Relaxed surfaces of ZrAlRu2 (P4/mmm)

Miller indices refer to the conventional cell with roughly a = 4.4 Å, c = 3.2 Å. A slab's termination, or an adsorbate's site, needn't be the most stable one. Unless it was free, the lattice is the bulk crystal's, which may come from another functional.

A (111) slab (7 Al, 14 Ru and 7 Zr atoms), relaxed in r2SCAN:
28
Lattice="5.416 0 0 1.8774 5.0803 0 0 0 28.3267" pbc="T T F"
Zr 5.373 3.742 7.438
Ru 4.582 1.162 7.61
Al 1.86 1.295 7.555
Ru 2.678 3.896 7.61
Zr 3.544 2.468 9.711
Ru 6.235 2.467 9.703
Ru 4.476 4.993 9.703
Al 7.144 4.976 9.786
Zr 1.663 1.159 11.948
Ru 4.367 1.162 11.943
Ru 2.604 3.694 11.943
Al 5.312 3.7 11.944
Al 3.431 2.39 14.163
Ru 6.139 2.39 14.163
Ru 4.369 4.93 14.163
Zr 7.077 4.93 14.163
Al 1.549 1.079 16.382
Ru 4.257 1.086 16.383
Ru 2.494 3.617 16.383
Zr 5.198 3.621 16.379
Al 7.011 4.883 18.541
Zr 3.317 2.311 18.616
Ru 6.042 2.312 18.624
Ru 4.263 4.866 18.624
Ru 4.183 0.884 20.717
Ru 2.279 3.618 20.717
Al 5.001 3.484 20.771
Zr 1.489 1.037 20.888

A (100) slab (4 Al, 8 Ru and 4 Zr atoms), relaxed in r2SCAN with the first 8 atoms held:
16
Lattice="3.1887 0 0 0 4.3779 0 0 0 30.3225" pbc="T T F"
Zr 0 0 11.878
Ru 1.594 2.189 11.878
Ru 1.594 0 14.067
Al 0 2.189 14.067
Zr 0 0 16.256
Ru 1.594 2.189 16.256
Ru 1.594 0 18.445
Al 0 2.189 18.445
Zr 0 0 7.502
Ru 1.594 2.189 7.621
Ru 1.594 0 9.668
Al 0 2.189 9.726
Ru 1.594 2.189 20.6
Zr 0 0 20.674
Al 0 2.189 22.726
Ru 1.594 0 22.804

A (001) slab (10 Al, 20 Ru and 10 Zr atoms), relaxed in r2SCAN:
40
Lattice="6.1912 0 0 0 6.1912 0 0 0 30.9436" pbc="T T F"
Ru 4.643 1.548 7.821
Ru 4.643 4.643 7.821
Zr 0.072 0 8.982
Zr 3.024 3.096 8.982
Al 3.212 0 9.302
Al 6.075 3.096 9.302
Ru 1.548 1.548 10.657
Ru 4.643 1.548 10.719
Ru 1.548 4.643 10.657
Ru 4.643 4.643 10.719
Zr 0.03 0 12.269
Al 3.121 0 12.314
Zr 3.066 3.096 12.269
Al 6.166 3.096 12.314
Ru 1.548 1.548 13.894
Ru 4.643 1.548 13.867
Ru 1.548 4.643 13.894
Ru 4.643 4.643 13.867
Zr 0 0 15.472
Al 3.096 0 15.472
Al 0 3.096 15.472
Zr 3.096 3.096 15.472
Ru 4.643 1.548 17.05
Ru 4.643 4.643 17.05
Ru 1.548 1.548 17.077
Ru 1.548 4.643 17.077
Al 3.07 0 18.629
Al 0.026 3.096 18.629
Zr 6.162 0 18.675
Zr 3.125 3.096 18.675
Ru 1.548 1.548 20.225
Ru 1.548 4.643 20.225
Ru 4.643 1.548 20.286
Ru 4.643 4.643 20.286
Al 2.98 0 21.641
Al 0.116 3.096 21.641
Zr 6.119 0 21.962
Zr 3.167 3.096 21.962
Ru 1.548 1.548 23.123
Ru 1.548 4.643 23.123

A (101) slab (12 Al, 24 Ru and 12 Zr atoms), relaxed in r2SCAN:
48
Lattice="5.416 0 0 0 8.7557 0 0 0 30.4649" pbc="T T F"
Ru 4.592 6.567 7.739
Al 1.908 6.567 7.799
Zr 5.391 0.034 8.719
Zr 5.391 4.343 8.719
Ru 2.711 4.395 8.88
Ru 2.711 8.739 8.88
Ru 0.962 2.189 10.016
Ru 0.937 6.567 10.122
Al 3.698 6.567 10.15
Al 3.671 2.189 10.155
Ru 4.61 0.019 11.338
Ru 4.61 4.359 11.338
Zr 1.881 0.02 11.361
Zr 1.881 4.358 11.361
Al 0.101 2.189 12.642
Ru 2.835 2.189 12.687
Al 0.116 6.567 12.666
Ru 2.82 6.567 12.657
Ru 1.053 0.008 13.94
Ru 1.053 4.369 13.94
Zr 3.757 4.383 13.949
Zr 3.757 8.751 13.949
Al 1.988 2.189 15.241
Ru 4.697 2.189 15.239
Al 1.983 6.567 15.224
Ru 4.689 6.567 15.226
Zr 0.213 0.005 16.516
Zr 0.213 4.373 16.516
Ru 2.918 4.386 16.525
Ru 2.918 8.747 16.525
Ru 1.15 2.189 17.808
Al 3.854 2.189 17.799
Ru 1.135 6.567 17.778
Al 3.87 6.567 17.823
Zr 2.09 4.398 19.104
Ru 4.776 4.397 19.127
Zr 2.09 8.736 19.104
Ru 4.776 8.737 19.127
Al 0.273 2.189 20.315
Ru 3.034 2.189 20.342
Al 0.3 6.567 20.31
Ru 3.008 6.567 20.449
Ru 1.259 0.017 21.585
Ru 1.259 4.361 21.585
Zr 3.996 4.412 21.746
Zr 3.996 8.721 21.746
Al 2.063 2.189 22.666
Ru 4.795 2.189 22.725

A (112) slab (16 Al, 32 Ru and 16 Zr atoms), relaxed in r2SCAN:
64
Lattice="6.1912 0 0 0 13.9283 0 0 0 26.3393" pbc="T T F"
Zr 0 0.103 7.572
Al 3.096 0.375 7.889
Ru 1.445 2.147 8.342
Ru 4.747 2.147 8.342
Ru 1.599 9.058 8.456
Ru 4.592 9.058 8.456
Zr 3.096 4.262 8.848
Zr 3.096 11.097 8.766
Al 0 11.108 9.037
Al 0 4.314 9.085
Ru 1.519 13.257 9.543
Ru 4.672 13.257 9.543
Ru 1.597 6.329 9.627
Ru 4.595 6.329 9.627
Zr 0 8.363 10.325
Zr 0 1.451 10.424
Al 3.096 1.532 10.415
Al 3.096 8.482 10.459
Ru 1.562 10.55 11.012
Ru 4.629 10.55 11.012
Ru 1.572 3.586 11.051
Ru 4.619 3.586 11.051
Al 0 5.66 11.728
Zr 3.096 5.7 11.715
Zr 3.096 12.645 11.713
Al 0 12.629 11.77
Ru 1.564 0.817 12.505
Ru 4.628 0.817 12.505
Ru 1.541 7.779 12.499
Ru 4.651 7.779 12.499
Zr 0 9.876 13.131
Zr 0 2.929 13.208
Al 3.096 2.922 13.186
Al 3.096 9.882 13.153
Ru 1.541 5.025 13.84
Ru 4.651 5.025 13.84
Ru 1.564 11.987 13.834
Ru 4.628 11.987 13.834
Al 0 0.175 14.569
Zr 3.096 0.16 14.626
Al 0 7.144 14.611
Zr 3.096 7.104 14.624
Ru 1.562 2.254 15.327
Ru 4.629 2.254 15.327
Ru 1.572 9.218 15.288
Ru 4.619 9.218 15.288
Al 3.096 4.322 15.88
Al 3.096 11.273 15.924
Zr 0 11.353 15.915
Zr 0 4.441 16.014
Ru 1.597 6.475 16.713
Ru 4.595 6.475 16.713
Ru 1.519 13.476 16.796
Ru 4.672 13.476 16.796
Al 0 1.696 17.302
Al 0 8.49 17.254
Zr 3.096 8.542 17.491
Zr 3.096 1.708 17.574
Ru 1.599 3.746 17.883
Ru 4.592 3.746 17.883
Ru 1.445 10.657 17.998
Ru 4.747 10.657 17.998
Al 3.096 12.43 18.45
Zr 0 12.702 18.768
